Relaxed crystal structures

PtGeSe (Pca21), relaxed in r2SCANh:
{"group": "Pca2_1", "cell": {"a": 6.033, "b": 6.088, "c": 6.006}, "sites": [["Pt", "4a", 1.0091, 0.2401, 0], ["Ge", "4a", 0.6179, 0.8747, 0.6211], ["Se", "4a", 0.384, 0.6378, 0.3885]]}

CuPSe (Pnma), relaxed in r2SCANh:
{"group": "Pnma", "cell": {"a": 11.527, "b": 3.714, "c": 5.414}, "sites": [["Cu", "4c", 0.1544, 0.25, 0.1063], ["P", "4c", 0.01, 0.25, 0.3726], ["Se", "4c", 0.1633, 0.75, 0.8232]]}

WSeS (R3m), relaxed in r2SCANh:
{"group": "R3m", "cell": {"a": 3.236, "c": 20.102}, "sites": [["W", "3a", 0, 0, 0], ["S", "3a", 0, 0, 0.2576], ["Se", "3a", 0, 0, 0.4175]]}

WSeS (P63mc), relaxed in r2SCANh:
{"group": "P6_3mc", "cell": {"a": 3.235, "c": 13.345}, "sites": [["W", "2b", "1/3", "2/3", 0.25], ["S", "2b", "1/3", "2/3", 0.6358], ["Se", "2b", "1/3", "2/3", 0.8768]]}

CuPSe (C2/c), relaxed in r2SCANh:
{"group": "C2/c", "cell": {"a": 13.258, "b": 6.539, "c": 6.109, "beta": 116.83}, "sites": [["Cu", "8f", 0.1463, 0.3484, 0.2167], ["P", "8f", -0.0095, 0.1586, 0.5539], ["Se", "8f", 0.1591, 0.297, 0.625]]}

TaNSe (P213), relaxed in r2SCANh:
{"group": "P2_13", "cell": {"a": 5.664}, "sites": [["Ta", "4a", 0.0775, 0.0775, 0.0775], ["N", "4a", 0.6477, 0.6477, 0.6477], ["Se", "4a", 0.3387, 0.3387, 0.3387]]}

NbNSe (P213), relaxed in r2SCANh:
{"group": "P2_13", "cell": {"a": 5.668}, "sites": [["Nb", "4a", 0.0782, 0.0782, 0.0782], ["N", "4a", 0.6478, 0.6478, 0.6478], ["Se", "4a", 0.3399, 0.3399, 0.3399]]}
